Relaxed crystal structures

GaAlSb2 (Pmm2), relaxed in r2SCAN:
{"group": "Pmm2", "cell": {"a": 4.357, "b": 21.757, "c": 6.152}, "sites": [["Ga", "1a", 0, 0, 0], ["Ga", "2h", 0.5, 0.0995, 0.4997], ["Ga", "2g", 0, 0.1986, 0.0002], ["Al", "2h", 0.5, 0.2989, 0.5013], ["Al", "2g", 0, 0.3994, 0.0014], ["Al", "1d", 0.5, 0.5, 0.5014], ["Sb", "1c", 0.5, 0, 0.2489], ["Sb", "2g", 0, 0.0994, 0.7484], ["Sb", "2h", 0.5, 0.1989, 0.2488], ["Sb", "2g", 0, 0.2988, 0.7517], ["Sb", "2h", 0.5, 0.3995, 0.2519], ["Sb", "1b", 0, 0.5, 0.7518]]}

GaAs (P63mc), relaxed in SCAN:
{"group": "P6_3mc", "cell": {"a": 3.99, "c": 6.583}, "sites": [["Ga", "2b", "1/3", "2/3", 0], ["As", "2b", "1/3", "2/3", 0.3739]]}

Ga27AsN26 (F-43m), relaxed in r2SCAN:
{"group": "F-43m", "cell": {"a": 13.644}, "sites": [["As", "4a", 0, 0, 0], ["N", "48h", 0.1698, 0.1698, -0.0004], ["N", "24f", 0.3333, 0, 0], ["N", "16e", 0.3332, 0.3332, 0.3332], ["N", "16e", 0.6667, 0.6667, 0.6667], ["Ga", "16e", 0.0947, 0.0947, 0.0947], ["Ga", "16e", 0.4166, 0.4166, 0.4166], ["Ga", "4d", 0.75, 0.75, 0.75], ["Ga", "24g", 0.0834, 0.25, 0.25], ["Ga", "48h", 0.9166, 0.9166, 0.7497]]}

GaAs (F-43m), relaxed in SCAN:
{"group": "F-43m", "cell": {"a": 5.659}, "sites": [["Ga", "4a", 0, 0, 0], ["As", "4c", 0.25, 0.25, 0.25]]}
